Relaxed structures: Fm-3m Na2O(110) on Fd-3m Si(110)

3 cells of Na2O(110) on 3 of Si(110), with [1-1-2] along [1-1-2]; the film is strained by −0.5% and −0.5% in the plane and +0.4% along its normal. The learned potential PET-MAD placed the film on the substrate, for up to three pairs of terminations. DFT then relaxed up to 6 Å on each side of the interface, with the rest of the substrate held and the rest of the film rigid, and the same atoms of each slab alone.

The interface (6 H, 60 Na, 30 O and 72 Si atoms), relaxed in r2SCAN+rVV10:
168
Lattice="3.8403 5.431 0 -7.6806 5.431 0 0 0 56" pbc="T T F"
H 0.008 2.223 7.086
H -5.749 4.58 7.086
H -1.909 4.58 7.086
H 1.932 4.58 7.086
H -3.832 7.654 7.086
H 0.008 7.654 7.086
Si 0.008 1.355 8.303
Si -5.753 5.451 8.302
Si -1.913 5.451 8.302
Si 1.927 5.451 8.302
Si -3.832 6.786 8.303
Si 0.008 6.786 8.303
Si -3.835 2.723 10.202
Si 0.006 2.723 10.202
Si -5.754 4.077 10.201
Si -1.914 4.077 10.201
Si 1.927 4.077 10.201
Si -3.835 8.154 10.202
Si 0.004 1.359 12.115
Si -5.758 5.435 12.116
Si -1.918 5.435 12.116
Si 1.922 5.435 12.116
Si -3.836 6.79 12.115
Si 0.004 6.79 12.115
Si -3.84 2.716 14.029
Si 0 2.716 14.029
Si -5.76 4.073 14.029
Si -1.92 4.073 14.029
Si 1.92 4.073 14.029
Si -3.84 8.146 14.029
Si 0 1.358 15.949
Si -5.76 5.431 15.949
Si -1.92 5.431 15.949
Si 1.92 5.431 15.949
Si -3.84 6.789 15.949
Si 0 6.789 15.949
Si -3.84 2.716 17.869
Si 0 2.716 17.869
Si -5.76 4.073 17.869
Si -1.92 4.073 17.869
Si 1.92 4.073 17.869
Si -3.84 8.146 17.869
Si 0 1.358 19.79
Si -5.76 5.431 19.79
Si -1.92 5.431 19.79
Si 1.92 5.431 19.79
Si -3.84 6.789 19.79
Si 0 6.789 19.79
Si -3.84 2.716 21.71
Si 0 2.716 21.71
Si -5.76 4.073 21.71
Si -1.92 4.073 21.71
Si 1.92 4.073 21.71
Si -3.84 8.146 21.71
Si 0 1.358 23.63
Si -5.76 5.431 23.63
Si -1.92 5.431 23.63
Si 1.92 5.431 23.63
Si -3.84 6.789 23.63
Si 0 6.789 23.63
Si 0.013 2.736 25.52
Si -1.915 4.079 25.535
Si -1.928 9.47 25.52
Si -3.829 2.713 25.583
Si 1.92 4.105 25.597
Si -3.867 8.149 25.553
Si 0.029 1.404 27.427
Si -5.802 5.386 27.419
Si -1.917 5.455 27.428
Si -3.882 6.723 27.431
Si 1.951 5.493 27.548
Si 0.011 6.808 27.547
Si 0.008 2.786 29.286
Si -3.966 8.069 29.344
Si -1.985 9.411 29.278
Si -1.871 4.176 29.358
Si -3.743 2.802 29.456
Si 1.915 4.112 29.475
Na -1.91 6.807 30.66
Na -4.09 5.186 30.939
O -4.006 7.362 30.895
O 0.165 7.555 31.016
Na -1.471 1.396 31.084
O 1.989 4.635 31.11
Na -0.125 5.296 31.346
Na 1.462 2.245 31.564
Na -3.477 9.515 31.578
Na -2.197 3.399 32.938
Na -0.915 7.892 33.218
O -0.214 1.903 33.417
O -1.482 5.606 33.364
Na -3.407 7.019 33.36
Na 2.817 5.136 33.454
Na 0.209 4.099 33.688
Na -6.13 5.888 33.688
O -2.874 9.201 33.664
Na -1.556 1.582 35.315
O -3.431 2.888 35.275
Na -2.783 5.11 35.277
Na -0.282 6.129 35.341
Na 1.05 2.387 35.439
Na -5.33 4.151 35.428
O 1.619 4.681 35.374
O -4.725 6.479 35.366
Na -4.112 8.745 35.44
O -0.252 1.968 37.322
Na -2.172 3.325 37.322
Na 0.388 4.231 37.322
Na 2.948 5.136 37.322
O -1.532 5.588 37.322
Na -6.013 6.041 37.322
Na -3.452 6.946 37.322
Na -0.892 7.851 37.322
O -2.812 9.209 37.322
Na -1.532 1.515 39.26
Na 1.028 2.42 39.26
O -3.452 2.873 39.26
Na -5.373 4.231 39.26
O 1.668 4.683 39.26
Na -2.812 5.136 39.26
Na -0.252 6.041 39.26
O -4.733 6.493 39.26
Na -4.092 8.756 39.26
O -0.252 1.968 41.199
Na -2.172 3.325 41.199
Na 0.388 4.231 41.199
Na 2.948 5.136 41.199
O -1.532 5.588 41.199
Na -6.013 6.041 41.199
Na -3.452 6.946 41.199
Na -0.892 7.851 41.199
O -2.812 9.209 41.199
Na -1.532 1.515 43.138
Na 1.028 2.42 43.138
O -3.452 2.873 43.138
Na -5.373 4.231 43.138
O 1.668 4.683 43.138
Na -2.812 5.136 43.138
Na -0.252 6.041 43.138
O -4.733 6.493 43.138
Na -4.092 8.756 43.138
O -0.251 1.968 45.048
O -1.531 5.588 45.048
O -2.811 9.209 45.048
Na -2.168 3.325 45.064
Na 0.39 4.232 45.065
Na 2.953 5.136 45.064
Na -6.01 6.043 45.065
Na -3.448 6.946 45.064
Na -0.89 7.853 45.065
Na -1.536 1.514 46.983
Na 1.024 2.418 46.983
Na -5.377 4.228 46.983
Na -2.816 5.134 46.983
Na -0.256 6.039 46.983
Na -4.096 8.755 46.983
O -3.453 2.872 47.067
O 1.668 4.682 47.067
O -4.733 6.493 47.067
O -0.254 1.968 48.812
O -1.534 5.588 48.812
O -2.814 9.209 48.812
Na -2.079 3.36 48.965
Na 0.298 4.195 48.966
Na 3.041 5.17 48.965
Na -6.102 6.006 48.966
Na -3.359 6.98 48.965
Na -0.982 7.816 48.966

The strained slab of Fm-3m Na2O(110) alone (60 Na and 30 O atoms), relaxed in r2SCAN+rVV10:
90
Lattice="3.8403 5.431 0 -7.6806 5.431 0 0 0 30.72" pbc="T T F"
Na -1.605 1.52 6.608
Na 1.139 2.491 6.609
Na -5.261 4.301 6.609
Na -2.885 5.14 6.608
Na -0.141 6.112 6.609
Na -4.165 8.761 6.608
O -3.433 2.91 6.76
O 1.687 4.721 6.76
O -4.713 6.531 6.76
O -0.234 2.005 8.512
O -1.514 5.626 8.512
O -2.794 9.246 8.512
Na -2.15 3.364 8.582
Na 0.402 4.267 8.582
Na 2.97 5.174 8.582
Na -5.999 6.077 8.582
Na -3.43 6.985 8.582
Na -0.878 7.887 8.582
Na -1.515 1.552 10.505
Na 1.046 2.458 10.505
O -3.435 2.91 10.531
Na -5.354 4.268 10.505
O 1.685 4.72 10.531
Na -2.795 5.173 10.505
Na -0.234 6.078 10.505
O -4.715 6.531 10.531
Na -4.076 8.793 10.505
O -0.235 2.005 12.452
Na -2.155 3.362 12.452
Na 0.405 4.268 12.452
Na 2.965 5.173 12.452
O -1.515 5.625 12.452
Na -5.996 6.078 12.452
Na -3.435 6.983 12.452
Na -0.875 7.888 12.452
O -2.795 9.246 12.452
Na -1.515 1.552 14.391
Na 1.045 2.457 14.391
O -3.435 2.91 14.391
Na -5.356 4.268 14.391
O 1.685 4.72 14.391
Na -2.795 5.173 14.391
Na -0.235 6.078 14.391
O -4.715 6.531 14.391
Na -4.075 8.793 14.391
O -0.235 2.005 16.33
Na -2.155 3.362 16.33
Na 0.405 4.268 16.33
Na 2.965 5.173 16.33
O -1.515 5.625 16.33
Na -5.996 6.078 16.33
Na -3.435 6.983 16.33
Na -0.875 7.888 16.33
O -2.795 9.246 16.33
Na -1.515 1.552 18.268
Na 1.045 2.457 18.268
O -3.435 2.91 18.268
Na -5.356 4.268 18.268
O 1.685 4.72 18.268
Na -2.795 5.173 18.268
Na -0.235 6.078 18.268
O -4.715 6.531 18.268
Na -4.075 8.793 18.268
O -0.234 2.005 20.179
Na -2.151 3.363 20.195
Na 0.407 4.269 20.196
Na 2.97 5.173 20.195
O -1.514 5.626 20.179
Na -5.993 6.08 20.196
Na -3.431 6.983 20.195
Na -0.873 7.89 20.196
O -2.794 9.246 20.179
Na -1.519 1.551 22.113
Na 1.041 2.455 22.114
Na -5.36 4.266 22.114
Na -2.799 5.171 22.113
Na -0.239 6.076 22.114
Na -4.079 8.792 22.113
O -3.436 2.909 22.197
O 1.685 4.72 22.197
O -4.716 6.53 22.197
O -0.237 2.005 23.943
O -1.517 5.626 23.943
O -2.797 9.246 23.943
Na -2.062 3.397 24.096
Na 0.315 4.233 24.097
Na 3.058 5.207 24.096
Na -6.085 6.043 24.097
Na -3.342 7.017 24.096
Na -0.965 7.853 24.097
